Relaxed surfaces of TeLi2B3N3 (P321)

Miller indices refer to the conventional cell with roughly a = 4.3 Å, c = 7.5 Å. A slab's termination, or an adsorbate's site, needn't be the most stable one. Unless it was free, the lattice is the bulk crystal's, which may come from another functional.

A (0001) slab (6 B, 4 Li, 6 N and 2 Te atoms), relaxed in r2SCAN+rVV10 with the first 9 atoms held:
18
Lattice="4.3459 0 0 -2.173 3.7637 0 0 0 26.7924" pbc="T T F"
B 1.446 0 11.897
N 2.894 0 11.897
B -0.723 1.253 11.897
N 0.726 1.257 11.897
N -1.447 2.507 11.897
B 1.45 2.511 11.897
Li 2.173 1.255 14.895
Te 0 0 15.78
Li 0 2.509 16.664
Li 2.173 1.255 7.12
Te 0 0 7.997
Li 0 2.509 8.876
B 1.447 0.001 19.676
N 0.724 1.256 19.679
B 3.621 1.253 19.676
N -1.447 2.508 19.679
B 1.45 2.51 19.676
N 0.723 3.762 19.679

A (0001) slab (9 B, 6 Li, 9 N and 3 Te atoms), relaxed in r2SCAN+rVV10 with the first 9 atoms held:
27
Lattice="4.3459 0 0 -2.173 3.7637 0 0 0 34.5579" pbc="T T F"
Li 2.173 1.255 14.895
Te 0 0 15.78
Li 0 2.509 16.664
B 1.446 0 19.662
N 2.894 0 19.662
B -0.723 1.253 19.662
N 0.726 1.257 19.662
N -1.447 2.507 19.662
B 1.45 2.511 19.662
Li 2.173 1.255 7.12
Te 0 0 7.997
Li 0 2.509 8.876
B 1.446 0 11.897
N 2.894 0 11.897
B -0.723 1.253 11.897
N 0.726 1.257 11.897
N -1.447 2.507 11.897
B 1.45 2.511 11.897
Li 2.173 1.255 22.661
Te 0 0 23.545
Li 0 2.509 24.429
B 1.447 0.001 27.442
N 0.724 1.256 27.445
B 3.621 1.253 27.442
N -1.447 2.508 27.445
B 1.45 2.51 27.442
N 0.723 3.762 27.445
